Relaxed structures: Pnnm PtO2(010) on Cmcm YBO3(100)

4 cells of PtO2(010) on 1 of YBO3(100), with [001] along [010]; the film is strained by +3.3% and −2.1% in the plane and +0.3% along its normal. The learned potential PET-MAD placed the film on the substrate, for up to three pairs of terminations. DFT then relaxed up to 6 Å on each side of the interface, with the rest of the substrate held and the rest of the film rigid, and the same atoms of each slab alone.

The strained slab of Pnnm PtO2(010) alone (80 O and 40 Pt atoms), relaxed in r2SCAN+rVV10:
120
Lattice="6.5191 0 0 0 8.8158 0 0 0 35.84" pbc="T T F"
O 3.255 1.851 6.698
O 6.515 1.851 6.698
O 3.255 6.259 6.698
O 6.514 6.259 6.698
Pt 1.625 2.268 7.766
Pt 4.884 2.267 7.766
Pt 1.624 6.675 7.766
Pt 4.883 6.675 7.766
O 3.255 2.848 8.829
O 6.514 2.848 8.829
O 3.255 7.256 8.829
O 6.514 7.255 8.829
O 1.626 0.624 8.906
O 4.886 0.624 8.906
O 1.626 5.032 8.906
O 4.886 5.032 8.906
Pt 3.256 0.028 10.005
Pt 6.515 0.029 10.005
Pt 3.256 4.436 10.005
Pt 6.515 4.436 10.005
O 1.626 3.832 11.045
O 4.886 3.831 11.045
O 1.626 8.239 11.045
O 4.886 8.239 11.045
O 3.256 1.62 11.217
O 6.515 1.62 11.216
O 3.256 6.028 11.216
O 6.515 6.028 11.216
Pt 1.626 2.254 12.249
Pt 4.886 2.254 12.249
Pt 1.626 6.662 12.249
Pt 4.885 6.662 12.249
O 3.256 2.903 13.257
O 6.515 2.903 13.257
O 3.256 7.311 13.257
O 6.515 7.311 13.257
O 1.624 0.7 13.502
O 4.884 0.7 13.502
O 1.624 5.108 13.502
O 4.884 5.108 13.502
Pt 3.254 0.032 14.513
Pt 6.514 0.032 14.513
Pt 3.254 4.44 14.513
Pt 6.514 4.44 14.513
O 1.626 3.772 15.525
O 4.885 3.772 15.525
O 1.626 8.18 15.525
O 4.885 8.18 15.525
O 3.256 1.57 15.768
O 6.516 1.57 15.768
O 3.256 5.978 15.768
O 6.516 5.978 15.768
Pt 1.627 2.235 16.782
Pt 4.886 2.235 16.782
Pt 1.627 6.643 16.782
Pt 4.886 6.643 16.782
O 3.256 2.903 17.796
O 6.515 2.903 17.796
O 3.256 7.311 17.796
O 6.515 7.311 17.796
O 1.624 0.7 18.041
O 4.884 0.7 18.041
O 1.624 5.108 18.041
O 4.884 5.108 18.041
Pt 3.254 0.032 19.052
Pt 6.514 0.032 19.052
Pt 3.254 4.44 19.052
Pt 6.514 4.44 19.052
O 1.626 3.772 20.064
O 4.885 3.772 20.064
O 1.626 8.18 20.064
O 4.885 8.18 20.064
O 3.256 1.57 20.307
O 6.516 1.57 20.307
O 3.256 5.978 20.307
O 6.516 5.978 20.307
Pt 1.627 2.235 21.322
Pt 4.886 2.235 21.322
Pt 1.627 6.643 21.322
Pt 4.886 6.643 21.322
O 3.256 2.903 22.335
O 6.515 2.903 22.335
O 3.256 7.311 22.335
O 6.515 7.311 22.335
O 1.624 0.7 22.58
O 4.884 0.7 22.58
O 1.624 5.108 22.58
O 4.884 5.108 22.58
Pt 3.254 0.032 23.591
Pt 6.514 0.032 23.591
Pt 3.254 4.44 23.591
Pt 6.514 4.44 23.591
O 1.624 3.792 24.615
O 4.884 3.792 24.615
O 1.624 8.2 24.615
O 4.884 8.2 24.615
O 3.255 1.611 24.786
O 6.514 1.611 24.786
O 3.255 6.019 24.786
O 6.514 6.019 24.786
Pt 1.626 2.221 25.835
Pt 4.885 2.221 25.835
Pt 1.626 6.629 25.835
Pt 4.885 6.629 25.835
O 1.623 0.643 27
O 4.882 0.643 27
O 3.256 2.797 26.958
O 6.515 2.797 26.958
O 1.623 5.051 27
O 4.882 5.051 27
O 3.256 7.205 26.958
O 6.515 7.205 26.958
Pt 3.253 0.05 28.053
Pt 6.512 0.05 28.053
Pt 3.253 4.458 28.053
Pt 6.512 4.458 28.053
O 1.626 3.986 29.101
O 4.885 3.986 29.101
O 1.626 8.394 29.101
O 4.885 8.394 29.101
